Relaxed structures from a DFT study of one Mn atom on free-standing monolayer h-BN with a 21.8° tilt boundary of pentagons and heptagons, with N-N bonds

They can include metastable forms and reference structures, such as a clean host or a free molecule. Learned potentials proposed many of the starting structures, and made any amorphous part.

A slab (B48MnN48, net moment 1 μB), relaxed in r2SCAN+rVV10:
97
Lattice="13.253 0 0 0 19.338 0 0 0 14" pbc="T T F"
Mn 13.073 19.091 5.12
N 11.681 17.944 5.402
N 0.785 17.364 5.598
N 11.914 1.118 5.776
B 12.668 16.999 5.847
B 10.408 18.082 6.038
B 1.526 0.437 6.178
B 10.526 1.162 6.177
B 1.792 16.562 6.249
N 9.664 19.322 6.181
N 2.876 0.081 6.34
B 12.814 2.053 6.334
N 1.01 1.748 6.381
N 3.238 16.884 6.408
B 3.703 18.227 6.39
B 3.793 1.157 6.619
N 12.22 15.904 6.619
N 9.892 16.88 6.64
N 5.096 18.619 6.596
B 8.261 19.334 6.61
N 5.147 0.714 6.719
N 9.992 2.398 6.728
N 3.348 2.48 6.826
B 1.946 2.772 6.796
B 6.159 17.667 6.804
N 7.597 17.994 6.805
N 7.655 1.349 6.853
B 6.222 1.659 6.932
N 12.343 3.285 6.891
N 1.372 15.288 6.853
B 10.819 15.793 6.92
B 4.226 15.918 6.881
B 8.486 16.812 6.946
B 8.569 2.514 6.984
B 10.913 3.482 7.031
B 13.22 14.982 7.042
N 5.652 16.284 6.986
N 5.737 3.049 7.199
B 4.334 3.444 7.208
N 1.453 4.04 7.203
B 0.03 4.296 7.283
B 2.338 14.333 7.331
N 3.771 14.591 7.273
N 8.086 3.841 7.374
B 6.583 15.228 7.359
N 8 15.508 7.367
B 6.672 4.12 7.466
N 10.44 4.755 7.514
N 10.366 14.585 7.533
N 3.841 4.757 7.573
B 9.011 4.933 7.637
B 2.41 5.026 7.616
N 12.754 13.767 7.649
N 12.803 5.568 7.741
B 4.722 13.563 7.67
N 6.126 13.886 7.691
B 8.936 14.429 7.669
N 6.192 5.466 7.79
B 11.386 5.826 7.817
B 11.339 13.53 7.809
B 4.79 5.804 7.863
N 1.871 13.081 7.891
N 8.53 6.233 8.04
N 4.271 12.23 8.044
B 0.453 12.767 8.014
N 1.913 6.288 8.077
B 7.112 6.531 8.082
B 0.486 6.59 8.119
B 7.053 12.843 8.076
N 8.47 13.139 8.094
N 4.311 7.138 8.196
N 10.92 7.144 8.192
N 10.883 12.226 8.229
B 9.49 7.267 8.347
B 5.183 11.101 8.305
B 2.851 12.093 8.251
B 2.889 7.29 8.401
N 6.618 7.887 8.369
B 5.212 8.285 8.356
B 11.826 8.288 8.422
B 11.807 11.088 8.423
N 6.585 11.487 8.379
N 13.225 11.454 8.439
B 9.451 12.114 8.396
N 13.245 7.916 8.484
N 4.652 9.692 8.483
N 11.26 9.686 8.564
B 7.597 8.855 8.709
B 7.577 10.52 8.725
N 8.993 8.506 8.792
B 0.997 8.864 8.834
B 3.22 9.701 8.763
B 9.815 9.689 8.766
B 0.986 10.521 8.797
N 2.386 10.88 8.801
N 8.973 10.865 8.824
N 2.402 8.519 8.88

A slab (B48MnN48, net moment 3 μB), relaxed in r2SCAN+rVV10:
97
Lattice="13.253 0 0 0 19.338 0 0 0 14" pbc="T T F"
N 2.939 19.333 5.705
N 9.553 19.334 5.789
N 5.17 0.713 5.917
N 11.791 0.714 5.943
B 3.793 1.101 5.858
B 10.415 1.105 5.9
B 3.793 18.231 5.884
B 10.415 18.228 5.928
N 5.17 18.62 5.933
N 11.791 18.62 5.96
B 8.158 -0.002 6.052
N 3.297 2.389 6.136
N 9.924 2.396 6.124
B 1.584 0 6.178
N 0.954 1.379 6.232
N 7.591 1.361 6.196
B 6.181 1.681 6.172
B 12.8 1.697 6.169
N 3.297 16.95 6.188
N 9.924 16.942 6.179
B 12.8 17.641 6.204
B 6.18 17.656 6.206
N 7.591 17.977 6.224
B 1.875 2.536 6.294
B 8.498 2.522 6.28
B 1.875 16.803 6.343
B 8.498 16.818 6.331
N 0.954 17.959 6.261
N 5.685 3.058 6.373
N 12.307 3.071 6.36
B 4.272 3.401 6.411
B 10.895 3.413 6.395
N 5.685 16.283 6.428
N 12.307 16.27 6.418
B 4.272 15.94 6.472
B 10.895 15.929 6.458
N 1.402 3.867 6.563
N 8.028 3.857 6.562
B 6.615 4.132 6.622
B 13.24 4.142 6.615
N 1.402 15.475 6.626
N 8.028 15.485 6.626
N 3.791 4.719 6.738
N 10.415 4.726 6.723
B 6.615 15.21 6.685
B 13.24 15.2 6.679
B 2.357 4.929 6.805
B 8.979 4.925 6.8
N 3.791 14.624 6.805
N 10.415 14.617 6.792
N 6.147 5.473 6.92
N 12.772 5.48 6.911
B 2.357 14.413 6.872
B 8.979 14.417 6.868
B 4.742 5.783 6.984
B 11.366 5.789 6.974
B 4.742 13.559 7.047
B 11.366 13.553 7.037
N 6.147 13.87 6.984
N 12.772 13.862 6.976
N 1.876 6.234 7.161
N 8.501 6.231 7.16
B 0.454 6.531 7.208
B 7.08 6.527 7.211
N 1.876 13.107 7.225
N 8.501 13.111 7.225
N 4.277 7.12 7.292
N 10.903 7.123 7.287
N 4.277 12.219 7.342
N 10.902 12.216 7.338
B 0.454 12.809 7.266
B 7.08 12.814 7.269
B 2.85 7.253 7.459
B 9.475 7.252 7.455
N 6.596 7.877 7.518
N 13.223 7.879 7.518
B 5.187 8.261 7.488
B 11.813 8.263 7.487
B 5.187 11.075 7.518
B 11.813 11.073 7.516
B 2.85 12.085 7.509
B 9.475 12.086 7.506
N 4.638 9.667 7.638
N 11.263 9.667 7.637
N 6.596 11.46 7.556
N 13.223 11.457 7.556
N 2.365 8.489 7.913
N 8.991 8.489 7.908
B 0.967 8.836 7.855
B 7.592 8.835 7.851
B 3.197 9.665 7.87
B 9.822 9.665 7.866
B 0.967 10.495 7.875
B 7.592 10.495 7.871
N 2.366 10.841 7.942
N 8.991 10.841 7.937
Mn 1.034 0.013 8.295

A slab (B48MnN48, net moment 3 μB), relaxed in r2SCAN+rVV10:
97
Lattice="13.253 0 0 0 19.338 0 0 0 14" pbc="T T F"
B 12.751 17.528 5.839
N 12.311 16.138 5.902
N 11.843 18.569 5.913
B 10.87 15.89 6.025
N 9.921 16.979 6.022
N 2.891 0.044 6.23
B 13.242 15.099 6.226
B 1.87 16.78 6.24
N 3.29 16.96 6.182
B 3.773 18.274 6.182
B 10.487 18.289 6.219
N 10.4 14.561 6.337
N 1.398 15.424 6.294
B 4.28 15.935 6.349
B 8.514 16.829 6.284
N 0.915 17.929 6.275
N 5.148 18.655 6.31
B 1.483 0.028 6.431
N 8.029 15.471 6.399
N 5.689 16.295 6.37
B 6.197 17.686 6.373
N 7.616 17.996 6.447
N 5.15 0.731 6.497
B 3.77 1.119 6.509
N 12.769 13.778 6.546
B 8.972 14.382 6.527
N 3.793 14.597 6.548
B 6.62 15.202 6.505
B 11.353 13.502 6.63
B 2.36 14.371 6.559
B 6.191 1.658 6.815
N 3.266 2.373 6.846
B 4.743 13.54 6.821
N 6.145 13.855 6.755
B 8.245 19.316 6.756
N 0.888 1.334 6.892
N 7.608 1.32 6.922
N 1.872 13.072 6.915
N 8.495 13.088 6.93
N 9.678 19.267 6.922
B 1.833 2.506 6.962
N 5.678 3.034 7.03
B 0.45 12.769 6.961
B 8.507 2.477 7.129
B 4.261 3.386 7.068
N 10.893 12.204 7.073
B 7.077 12.807 7.053
N 12.287 3.105 7.153
N 8.022 3.842 7.202
N 1.383 3.858 7.186
B 6.61 4.122 7.216
B 13.227 4.173 7.206
N 4.275 12.218 7.174
B 12.74 1.739 7.333
N 9.922 2.321 7.306
B 10.872 3.394 7.273
N 3.781 4.717 7.318
N 10.395 4.742 7.318
B 2.846 12.093 7.326
B 9.47 12.093 7.287
B 10.475 1.016 7.445
B 2.345 4.93 7.356
B 8.962 4.935 7.365
N 6.138 5.483 7.42
N 12.761 5.527 7.356
B 11.351 5.822 7.415
B 11.803 11.093 7.4
N 13.216 11.468 7.406
B 4.734 5.797 7.469
B 5.182 11.099 7.469
N 6.592 11.485 7.457
N 1.867 6.265 7.599
N 8.485 6.269 7.594
B 0.447 6.581 7.59
B 7.067 6.561 7.623
N 10.889 7.175 7.605
N 4.269 7.155 7.664
B 5.178 8.308 7.744
B 11.804 8.32 7.697
N 4.628 9.718 7.745
N 11.252 9.723 7.699
B 2.842 7.301 7.819
B 9.463 7.31 7.789
N 6.587 7.932 7.814
N 13.214 7.946 7.785
Mn 12.731 18.597 7.79
B 9.815 9.742 7.947
B 0.958 10.562 7.868
B 7.589 10.565 7.876
N 2.356 10.913 7.899
N 8.988 10.917 7.883
N 11.808 0.873 7.986
B 3.188 9.738 7.978
N 8.984 8.58 8.143
B 0.959 8.919 8.051
B 7.585 8.917 8.052
N 2.357 8.575 8.161

A slab (B48MnN48, net moment 3 μB), relaxed in r2SCAN+rVV10:
97
Lattice="13.253 0 0 0 19.338 0 0 0 14" pbc="T T F"
Mn 12.224 -0.001 4.556
N 2.938 0.003 7.317
N 9.566 0.003 7.322
B 3.801 1.11 7.438
B 10.425 1.111 7.445
N 5.174 0.718 7.487
N 11.803 0.718 7.497
B 3.801 18.235 7.452
B 10.425 18.234 7.46
N 5.174 18.627 7.496
N 11.803 18.627 7.507
B 1.545 0.004 7.582
B 8.168 0.004 7.577
N 0.976 1.366 7.74
N 7.602 1.366 7.725
B 6.191 1.688 7.714
B 12.823 1.691 7.73
N 3.31 2.4 7.666
N 9.937 2.399 7.672
N 3.31 16.948 7.695
N 9.937 16.949 7.701
B 6.191 17.66 7.732
B 12.823 17.656 7.748
N 7.602 17.982 7.74
B 1.886 2.527 7.822
B 8.51 2.527 7.816
B 1.886 16.821 7.848
B 8.51 16.822 7.843
N 0.976 17.982 7.755
N 5.698 3.064 7.906
N 12.325 3.062 7.92
B 4.285 3.41 7.939
B 10.912 3.41 7.947
N 5.698 16.285 7.937
B 4.285 15.939 7.973
B 10.912 15.94 7.981
N 12.325 16.287 7.951
N 1.415 3.861 8.103
N 8.041 3.861 8.096
N 1.415 15.489 8.138
N 8.041 15.489 8.132
B 0.004 4.138 8.162
B 6.629 4.138 8.153
B 0.004 15.212 8.197
B 6.629 15.212 8.188
N 3.804 4.726 8.265
N 10.431 4.725 8.267
B 2.369 4.928 8.338
B 8.995 4.928 8.335
N 3.804 14.625 8.303
N 10.431 14.626 8.306
N 6.161 5.479 8.446
B 2.369 14.422 8.375
B 8.995 14.423 8.373
N 12.787 5.478 8.452
B 4.755 5.789 8.509
B 11.382 5.789 8.513
B 4.755 13.561 8.544
B 11.382 13.561 8.547
N 6.161 13.872 8.481
N 12.787 13.872 8.488
N 1.889 6.235 8.693
N 8.516 6.235 8.689
B 0.469 6.532 8.74
B 7.095 6.532 8.735
N 1.89 13.115 8.728
N 8.516 13.115 8.725
N 4.292 7.126 8.815
N 10.918 7.126 8.816
N 4.291 12.222 8.843
N 10.918 12.223 8.844
B 0.469 12.817 8.771
B 7.095 12.817 8.767
B 2.864 7.257 8.982
B 9.49 7.256 8.981
N 6.611 7.882 9.038
N 13.237 7.883 9.041
B 5.201 8.268 9.006
B 11.828 8.268 9.008
B 5.201 11.079 9.022
B 11.828 11.079 9.024
B 2.864 12.091 9.01
B 9.49 12.091 9.008
N 4.652 9.673 9.149
N 11.278 9.673 9.15
N 6.611 11.464 9.058
N 13.238 11.464 9.062
N 2.38 8.496 9.429
N 9.006 8.496 9.426
B 0.981 8.842 9.37
B 7.607 8.842 9.367
B 3.211 9.672 9.379
B 9.837 9.672 9.377
B 0.981 10.501 9.38
B 7.607 10.501 9.377
N 2.38 10.847 9.444
N 9.006 10.847 9.442

A slab (B48MnN48, net moment 3 μB), relaxed in r2SCAN+rVV10:
97
Lattice="13.253 0 0 0 19.338 0 0 0 14" pbc="T T F"
B 12.758 17.512 5.822
N 12.319 16.123 5.922
N 11.85 18.554 5.865
B 10.877 15.877 6.047
N 9.927 16.965 6.016
N 2.898 0.04 6.18
N 3.297 16.953 6.199
B 3.78 18.267 6.163
B 10.494 18.28 6.179
B 13.249 15.092 6.273
N 1.405 15.42 6.342
B 1.877 16.774 6.257
B 8.52 16.822 6.288
N 0.921 17.923 6.259
N 5.155 18.651 6.283
B 1.49 0.027 6.385
N 5.157 0.732 6.437
B 3.777 1.121 6.437
N 10.407 14.555 6.385
N 8.036 15.466 6.434
B 4.287 15.932 6.387
N 5.696 16.29 6.397
B 6.203 17.682 6.367
N 7.623 17.991 6.428
B 6.627 15.199 6.548
N 12.776 13.776 6.612
B 2.366 14.371 6.625
B 8.979 14.378 6.578
N 3.799 14.597 6.612
B 6.198 1.661 6.749
B 11.36 13.5 6.691
B 8.251 19.318 6.707
N 0.896 1.341 6.823
N 3.273 2.381 6.754
N 6.152 13.855 6.816
N 7.614 1.325 6.86
B 1.84 2.513 6.881
B 4.749 13.542 6.888
N 9.686 19.273 6.861
N 5.685 3.039 6.955
B 4.268 3.392 6.988
B 0.457 12.771 7.036
N 1.879 13.075 6.996
N 8.502 13.088 6.993
B 8.514 2.483 7.055
N 12.294 3.114 7.069
N 8.028 3.849 7.135
N 1.39 3.865 7.109
B 13.234 4.181 7.133
N 10.899 12.203 7.136
B 7.084 12.807 7.115
N 9.93 2.33 7.22
B 10.879 3.403 7.191
B 6.616 4.128 7.153
N 4.281 12.22 7.244
B 12.748 1.749 7.257
N 3.788 4.722 7.251
N 10.401 4.75 7.25
B 2.352 4.936 7.293
B 8.969 4.94 7.307
N 12.769 5.534 7.302
B 9.476 12.091 7.349
B 10.483 1.027 7.37
N 6.144 5.485 7.374
B 4.74 5.799 7.426
B 11.358 5.827 7.369
B 2.853 12.094 7.402
B 5.189 11.098 7.524
B 11.81 11.092 7.457
N 6.598 11.483 7.515
N 13.223 11.468 7.475
N 1.874 6.266 7.56
N 8.492 6.27 7.561
B 0.454 6.582 7.559
B 7.074 6.56 7.598
N 4.276 7.153 7.647
N 10.895 7.176 7.59
B 11.811 8.317 7.707
N 11.258 9.719 7.737
B 2.848 7.298 7.805
B 9.47 7.306 7.779
N 6.593 7.927 7.817
N 13.222 7.942 7.786
B 5.184 8.304 7.753
N 4.635 9.714 7.781
Mn 12.73 18.607 7.753
N 11.815 0.889 7.915
B 0.965 10.557 7.928
B 7.596 10.559 7.925
N 8.995 10.911 7.938
B 3.195 9.73 8.019
B 9.821 9.734 7.986
N 2.364 10.908 7.966
B 0.966 8.91 8.077
B 7.591 8.908 8.077
N 2.364 8.563 8.178
N 8.991 8.569 8.164

A slab (B48MnN48, net moment 3 μB), relaxed in r2SCAN+rVV10:
97
Lattice="13.253 0 0 0 19.338 0 0 0 14" pbc="T T F"
Mn 12.604 0.011 4.957
N 11.787 1.34 6.033
N 11.785 18.009 6.018
N 9.642 0.005 6.512
B 10.452 18.121 6.543
B 10.454 1.227 6.554
N 2.904 0.004 6.797
B 1.474 0.004 6.909
B 3.78 1.11 6.944
B 12.747 1.916 6.896
B 12.745 17.429 6.877
B 3.78 18.235 6.928
B 8.258 0.004 6.995
N 5.159 0.718 7.001
N 0.903 1.41 6.999
N 0.903 17.936 6.983
N 5.159 18.627 6.988
N 3.289 16.941 7.149
N 7.628 1.337 7.25
N 3.289 2.401 7.179
B 6.204 17.685 7.249
N 7.627 18.008 7.242
B 6.204 1.659 7.263
N 9.942 2.35 7.296
B 1.854 2.537 7.288
B 1.854 16.806 7.262
N 9.942 16.995 7.28
B 8.525 2.482 7.471
N 5.696 3.032 7.51
B 4.278 3.389 7.523
B 4.278 15.953 7.494
N 5.696 16.31 7.487
B 8.525 16.861 7.456
N 12.307 3.095 7.624
B 10.887 15.965 7.645
N 12.307 16.247 7.601
B 10.887 3.377 7.666
N 1.402 3.85 7.706
N 1.402 15.492 7.676
N 8.04 3.804 7.836
B 6.628 4.094 7.828
B 6.627 15.248 7.806
N 8.04 15.539 7.816
B 13.248 4.131 7.896
N 3.798 4.7 7.882
B 2.361 14.436 7.946
N 3.798 14.641 7.852
B 13.248 15.21 7.869
B 2.361 4.906 7.976
N 10.412 4.672 8.08
B 8.979 4.876 8.112
N 6.155 5.441 8.114
B 4.75 5.763 8.144
B 4.75 13.58 8.12
N 6.155 13.901 8.091
B 8.979 14.466 8.09
N 10.412 14.67 8.056
N 12.779 13.891 8.226
N 12.779 5.451 8.253
B 11.368 5.744 8.314
N 1.885 13.133 8.343
B 11.368 13.598 8.29
N 1.885 6.209 8.37
N 8.501 6.197 8.428
B 7.083 6.502 8.414
N 4.286 7.108 8.431
N 4.286 12.236 8.413
B 0.463 12.829 8.444
B 7.082 12.842 8.396
N 8.501 13.147 8.408
B 0.463 6.514 8.468
N 10.907 7.096 8.571
B 2.861 7.242 8.613
B 5.193 8.257 8.605
B 5.193 11.088 8.596
N 6.599 11.478 8.646
B 2.86 12.102 8.593
N 10.907 12.247 8.553
B 9.474 7.232 8.689
N 6.599 7.867 8.657
N 13.23 7.872 8.735
B 11.816 8.253 8.715
N 4.649 9.673 8.72
B 11.816 11.092 8.704
N 13.23 11.472 8.719
B 9.474 12.112 8.674
N 11.268 9.673 8.817
N 2.381 8.496 9.025
N 8.985 8.499 9.043
B 0.981 8.843 8.998
B 7.589 8.842 8.956
B 3.21 9.673 8.951
B 9.82 9.673 9
B 0.981 10.503 8.991
B 7.589 10.504 8.951
N 8.985 10.848 9.035
N 2.381 10.851 9.014
